Relaxed structures: GaAs/In0.0625Ga0.9375As on GaAs(001)

Each layer is strained to the substrate's lattice, and an alloy is one quasirandom cell.

A superlattice of the two layers (As48Ga46In2), relaxed in r2SCAN:
96
Lattice="7.9917 0 0 0 7.9917 0 0 0 34.0642" pbc="T T T"
Ga 0 0 0.691
Ga 3.996 0 0.701
Ga 0 3.996 0.7
Ga 3.996 3.996 0.743
As 1.995 0 2.111
As 5.996 0 2.111
As 1.988 3.996 2.128
As 6.004 3.996 2.128
Ga 1.995 1.995 3.53
Ga 5.997 1.995 3.53
Ga 1.995 5.997 3.53
Ga 5.997 5.997 3.53
As 0 1.996 4.943
As 3.996 1.997 4.939
As 0 5.996 4.943
As 3.996 5.995 4.939
Ga 0 0 6.351
Ga 3.996 0 6.351
Ga 0 3.996 6.352
Ga 3.996 3.996 6.352
As 1.995 0 7.759
As 5.996 0 7.759
As 1.997 3.996 7.764
As 5.995 3.996 7.764
Ga 1.994 1.994 9.172
Ga 5.997 1.994 9.172
Ga 1.994 5.997 9.172
Ga 5.997 5.997 9.172
As 0 1.995 10.592
As 3.996 1.987 10.573
As 0 5.996 10.592
As 3.996 6.005 10.573
Ga 0 0 12.011
Ga 3.996 0 12.004
Ga 0 3.996 12.002
Ga 3.996 3.996 11.956
As 2.002 0 13.425
As 5.99 0 13.425
As 2.024 3.996 13.383
As 5.968 3.996 13.383
Ga 2.02 2.017 14.815
Ga 5.972 2.017 14.815
Ga 2.02 5.974 14.815
Ga 5.972 5.974 14.815
As 0 2.091 16.175
As 0 5.901 16.175
As 3.996 1.999 16.27
As 3.996 5.993 16.27
In 0 0 17.681
Ga 3.996 0 17.695
Ga 0 3.996 17.681
Ga 3.996 3.996 17.692
As 1.995 3.996 19.112
As 5.996 3.996 19.112
As 2.085 0 19.194
As 5.906 0 19.194
Ga 2.012 2.015 20.56
Ga 5.98 2.015 20.56
Ga 2.012 5.977 20.56
Ga 5.98 5.977 20.56
As 0 1.999 21.961
As 3.996 2.011 21.982
As 0 5.993 21.961
As 3.996 5.98 21.982
Ga 0 0 23.382
Ga 3.996 0 23.384
Ga 0 3.996 23.381
Ga 3.996 3.996 23.383
As 1.998 0 24.804
As 5.993 0 24.804
As 2.011 3.996 24.783
As 5.981 3.996 24.783
Ga 2.014 2.011 26.205
Ga 5.977 2.011 26.205
Ga 2.014 5.981 26.205
Ga 5.977 5.981 26.205
As 0 2.085 27.571
As 0 5.907 27.571
As 3.996 1.996 27.653
As 3.996 5.996 27.653
In 0 0 29.085
Ga 3.996 0 29.084
Ga 0 3.996 29.07
Ga 3.996 3.996 29.073
As 1.999 3.996 30.496
As 5.993 3.996 30.496
As 2.091 0 30.591
As 5.9 0 30.591
Ga 2.017 2.02 31.95
Ga 5.975 2.02 31.95
Ga 2.017 5.972 31.95
Ga 5.975 5.972 31.95
As 0 2.002 33.342
As 0 5.99 33.342
As 3.996 2.022 33.382
As 3.996 5.969 33.382
